Relaxed crystal structures

RbTiTe2 (R3m), relaxed in r2SCAN:
{"group": "R3m", "cell": {"a": 4.231, "c": 25.262}, "sites": [["Rb", "3a", 0, 0, 0], ["Ti", "3a", 0, 0, 0.1678], ["Te", "3a", 0, 0, 0.5617], ["Te", "3a", 0, 0, 0.7734]]}

HgVS2 (P2/c), relaxed in r2SCAN:
{"group": "P2/c", "cell": {"a": 9.271, "b": 3.302, "c": 5.72, "beta": 104.74}, "sites": [["Hg", "2e", 0, 0.0065, 0.25], ["V", "2f", 0.5, 0.7992, 0.25], ["S", "4g", 0.3428, 0.2688, 0.3528]]}

NaNiS2 (R3m), relaxed in r2SCAN:
{"group": "R3m", "cell": {"a": 3.465, "c": 19.546}, "sites": [["Na", "3a", 0, 0, 0], ["Ni", "3a", 0, 0, 0.1669], ["S", "3a", 0, 0, 0.5627], ["S", "3a", 0, 0, 0.7709]]}

NaFeS2 (R3m), relaxed in r2SCAN:
{"group": "R3m", "cell": {"a": 3.593, "c": 19.859}, "sites": [["Na", "3a", 0, 0, 0], ["Fe", "3a", 0, 0, 0.1682], ["S", "3a", 0, 0, 0.5684], ["S", "3a", 0, 0, 0.7671]]}
